Relaxed surfaces of MgSiAs2 (I-42d)

Miller indices refer to the conventional cell with roughly a = 5.9 Å, c = 10.6 Å. A slab's termination, or an adsorbate's site, needn't be the most stable one. Unless it was free, the lattice is the bulk crystal's, which may come from another functional.

A (110) slab with H added as an adsorbate (As12HMg6Si6, net moment 1 μB), relaxed in r2SCAN with the first 12 atoms held:
25
Lattice="6.7875 0 0 -1.63 6.5888 0 0 0 25.0859" pbc="T T F"
As 2.858 5.919 5.606
As -0.014 2.35 6.091
Mg 2.406 3.467 6.415
Si 6.377 0.065 6.521
As -0.534 5.613 7.941
Mg 1.928 6.565 8.016
Si -0.736 3.252 8.14
As 3.811 2.546 8.385
As 0.41 2.555 10.101
Mg -1.522 6.546 10.234
Si 2.657 3.265 10.307
As 2.793 5.62 10.33
As 3.634 2.322 12.221
Mg -0.704 3.258 12.345
Si 1.849 6.559 12.295
As -0.398 5.853 12.51
As 3.024 5.87 14.232
Mg 2.74 3.271 14.486
Si -1.497 6.563 14.5
As 0.3 2.33 14.556
Mg 3.206 0.008 16.271
Si -0.707 3.315 16.45
As 3.946 2.437 16.632
As -0.827 5.681 16.579
H 0.114 2.963 17.643

A (110) slab with H added as an adsorbate (As12HMg6Si6, net moment 1 μB), relaxed in r2SCAN with the first 12 atoms held:
25
Lattice="6.7875 0 0 -1.63 6.5888 0 0 0 25.0859" pbc="T T F"
As 2.858 5.919 5.606
As -0.014 2.35 6.091
Mg 2.406 3.467 6.415
Si 6.377 0.065 6.521
As -0.534 5.613 7.941
Mg 1.928 6.565 8.016
Si -0.736 3.252 8.14
As 3.811 2.546 8.385
As 0.41 2.555 10.101
Mg -1.522 6.546 10.234
Si 2.657 3.265 10.307
As 2.793 5.62 10.33
As 3.663 2.305 12.215
Si 1.81 6.55 12.27
Mg -0.643 3.229 12.391
As -0.441 5.842 12.504
As 2.927 5.924 14.246
Si 0.038 0.022 14.45
Mg 2.983 3.307 14.533
As 0.49 2.341 14.615
Si 5.574 3.521 15.695
Mg 2.858 0.313 15.95
As -0.983 5.688 16.531
As 4.133 2.297 17.066
H 3.232 3.464 17.42

A (110) slab with H added as an adsorbate (As12HMg6Si6, net moment 1 μB), relaxed in r2SCAN with the first 12 atoms held:
25
Lattice="6.7875 0 0 -1.63 6.5888 0 0 0 25.0859" pbc="T T F"
As 2.858 5.919 5.606
As -0.014 2.35 6.091
Mg 2.406 3.467 6.415
Si 6.377 0.065 6.521
As -0.534 5.613 7.941
Mg 1.928 6.565 8.016
Si -0.736 3.252 8.14
As 3.811 2.546 8.385
As 0.41 2.555 10.101
Mg -1.522 6.546 10.234
Si 2.657 3.265 10.307
As 2.793 5.62 10.33
As 3.617 2.325 12.228
Si 1.816 6.567 12.272
Mg -0.655 3.184 12.403
As -0.413 5.798 12.501
As 2.963 5.975 14.236
H 4.834 3.79 14.443
Mg 2.788 3.388 14.501
Si -1.519 6.537 14.479
As 0.438 2.257 14.664
Si 5.469 3.381 15.771
Mg 3.129 0.113 16.252
As -0.888 5.588 16.537
As 3.608 2.595 16.938

A (110) slab with H added as an adsorbate (As12HMg6Si6, net moment 1 μB), relaxed in r2SCAN with the first 12 atoms held:
25
Lattice="6.7875 0 0 -1.63 6.5888 0 0 0 25.0859" pbc="T T F"
As 2.858 5.919 5.606
As -0.014 2.35 6.091
Mg 2.406 3.467 6.415
Si 6.377 0.065 6.521
As -0.534 5.613 7.941
Mg 1.928 6.565 8.016
Si -0.736 3.252 8.14
As 3.811 2.546 8.385
As 0.41 2.555 10.101
Mg -1.522 6.546 10.234
Si 2.657 3.265 10.307
As 2.793 5.62 10.33
As 3.622 2.324 12.231
Mg -0.722 3.262 12.339
Si 1.85 6.558 12.293
As -0.395 5.853 12.51
As 3.02 5.861 14.229
Mg 2.617 3.323 14.426
Si -1.506 6.554 14.493
As 0.236 2.326 14.586
H 3.9 1.848 15.364
Mg 1.59 6.569 16.286
Si 5.962 3.303 16.44
As -0.834 5.668 16.584
As 3.723 2.545 16.751
